Relaxed structures: Pnma GdScO3(100) on Pm-3m SrTiO3(110)

1 cell of GdScO3(100) on 2 of SrTiO3(110), with [001] along [1-10]; the film is strained by +1.2% and −1.3% in the plane and +0.1% along its normal. The learned potential PET-MAD placed the film on the substrate, for up to three pairs of terminations. DFT then relaxed up to 6 Å on each side of the interface, with the rest of the substrate held and the rest of the film rigid, and the same atoms of each slab alone.

The strained slab of Pnma GdScO3(100) alone (14 Gd, 42 O and 14 Sc atoms), relaxed in r2SCAN+rVV10:
70
Lattice="0 5.5182 0 -7.804 0 0 0 0 32" pbc="T T F"
O -5.708 1.927 6.589
O -2.101 1.927 6.587
O -3.906 4.87 7.029
Gd -0.004 2.6 7.266
Sc -5.736 0.122 7.451
Sc -2.075 0.123 7.452
O -0.004 0.433 7.588
Gd -3.904 2.772 7.63
O -6.353 3.869 8.552
O -1.461 3.872 8.55
O -5.388 0.994 9.207
O -2.43 1.002 9.204
O -3.908 3.422 9.918
Gd -0.001 5.333 9.881
Sc -5.838 2.741 10.252
Sc -1.975 2.746 10.252
O -0.006 2.045 10.455
Gd -3.905 0.051 10.646
O -6.361 4.387 11.407
O -1.451 4.4 11.402
O -5.338 1.633 12.006
O -2.479 1.663 12.01
Gd -0.006 2.805 12.769
O -3.896 4.75 12.822
Sc -5.859 5.469 13.129
Sc -1.956 5.468 13.129
O -0.018 0.667 13.436
Gd -3.906 2.615 13.486
O -6.377 3.786 14.25
O -1.433 3.753 14.245
O -5.335 0.995 14.886
O -2.476 1.024 14.882
Gd -0.004 5.371 15.646
O -3.919 3.424 15.696
Sc -5.858 2.708 16.002
Sc -1.954 2.707 16.002
O -7.797 1.99 16.309
Gd -3.909 0.045 16.361
O -6.381 4.423 17.121
O -1.433 4.389 17.127
O -5.338 1.633 17.755
O -2.479 1.663 17.759
Gd -0.006 2.805 18.518
O -3.896 4.75 18.571
Sc -5.859 5.469 18.878
Sc -1.956 5.468 18.878
O -0.018 0.667 19.185
Gd -3.906 2.615 19.235
O -6.377 3.786 19.999
O -1.433 3.753 19.994
O -5.335 1.037 20.583
O -2.482 1.025 20.588
Gd -0.006 5.367 21.349
O -3.908 3.398 21.494
Sc -5.88 2.676 21.737
Sc -1.934 2.672 21.737
Gd -3.91 0.092 22.09
O -0.005 1.967 22.099
O -6.352 4.434 22.758
O -1.463 4.431 22.756
O -5.334 1.543 23.424
O -2.482 1.54 23.424
O -3.908 4.934 24.332
Gd -0.005 2.611 24.375
Sc -5.975 5.275 24.511
Sc -1.839 5.274 24.508
Gd -3.907 2.806 24.671
O -0.005 0.537 24.949
O -5.998 3.455 25.36
O -1.816 3.455 25.359
